Relaxed surfaces of SnTeSeGe (Pmc21)

Miller indices refer to the conventional cell with roughly a = 4.2 Å, b = 4.4 Å, c = 11.8 Å. A slab's termination, or an adsorbate's site, needn't be the most stable one. Unless it was free, the lattice is the bulk crystal's, which may come from another functional.

A (110) slab (8 Ge, 8 Se, 8 Sn and 8 Te atoms), relaxed in r2SCAN+rVV10:
32
Lattice="6.1701 0 0 0 11.7281 0 0 0 25.1101" pbc="T T F"
Te 2.958 1.406 7.15
Se 6.137 3.942 7.332
Sn 3.41 4.332 7.406
Ge 0.181 1.457 7.481
Te 4.735 7.287 8.708
Se 1.514 9.839 8.87
Ge 1.346 7.365 9.041
Sn 4.246 10.175 9.004
Ge 3.24 1.431 9.913
Se 3.065 3.935 10.145
Sn 0.282 4.295 10.106
Te 6.066 1.37 10.254
Ge 4.409 7.24 11.509
Se 4.598 9.744 11.74
Sn 1.19 10.19 11.653
Te 1.617 7.234 11.8
Te 3.119 1.37 13.31
Se 0.138 3.88 13.37
Sn 3.546 4.326 13.457
Ge 0.327 1.376 13.601
Te 4.84 7.234 14.856
Se 1.671 9.799 14.965
Sn 4.454 10.159 15.004
Ge 1.496 7.295 15.197
Ge 3.39 1.501 16.069
Sn 0.49 4.311 16.106
Se 3.222 3.974 16.24
Te 0.001 1.423 16.402
Ge 4.555 7.322 17.629
Sn 1.326 10.196 17.704
Se 4.769 9.806 17.778
Te 1.778 7.27 17.96

A (010) slab (6 Ge, 6 Se, 6 Sn and 6 Te atoms), relaxed in r2SCAN+rVV10:
24
Lattice="4.1229 0 0 0 11.7281 0 0 0 29.1811" pbc="T T F"
Sn 0 6.967 7.521
Te 0 4.318 8.745
Se 2.061 7.775 9.15
Ge 2.061 10.33 9.191
Ge 2.061 4.564 10.598
Se 2.061 2.077 10.94
Te 0 10.37 11.028
Sn 0 7.346 11.798
Sn 0 1.607 12.722
Te 0 4.523 13.536
Se 2.061 7.893 13.559
Ge 2.061 10.393 13.799
Ge 2.061 4.529 15.382
Se 2.061 2.029 15.622
Te 0 10.387 15.645
Sn 0 7.471 16.459
Sn 0 1.482 17.383
Te 0 4.506 18.153
Se 2.061 7.941 18.241
Ge 2.061 10.428 18.583
Se 2.061 1.911 20.031
Ge 2.061 4.466 19.99
Te 0 10.182 20.436
Sn 0 1.103 21.66

A (112) slab (8 Ge, 8 Se, 8 Sn and 8 Te atoms), relaxed in r2SCAN+rVV10 with the first 12 atoms held:
32
Lattice="6.1701 0 0 -0.6604 13.2357 0 0 0 24.9316" pbc="T T F"
Ge 0.912 4.774 11.034
Se 2.958 0.939 11.102
Te 4.322 4.654 11.301
Sn 0.24 1.205 11.613
Sn 3.835 7.473 12.282
Se 1.118 6.902 12.356
Te 2.509 10.605 12.576
Ge -0.252 10.455 12.826
Ge 4.327 3.353 13.752
Se -0.457 12.753 13.82
Te 1.567 3.233 14.019
Sn 2.995 13.019 14.331
Te 2.857 0.04 7.262
Ge 0.08 0.175 7.666
Te 1.15 6.029 8.55
Se 6.023 2.371 8.744
Sn 3.312 2.488 8.804
Ge 3.866 5.919 8.788
Se 4.143 8.247 9.661
Ge 2.488 12.059 9.738
Sn 0.719 8.538 10.038
Te 5.327 11.909 9.995
Se 4.556 5.493 15.06
Ge 2.854 9.279 15.051
Sn 1.145 5.845 15.344
Te 5.611 9.178 15.38
Ge 1.324 2.048 16.512
Se 2.65 11.322 16.484
Sn -0.043 11.826 16.514
Te 4.771 1.79 16.716
Sn 4.281 4.473 17.629
Se 1.552 4.208 17.707
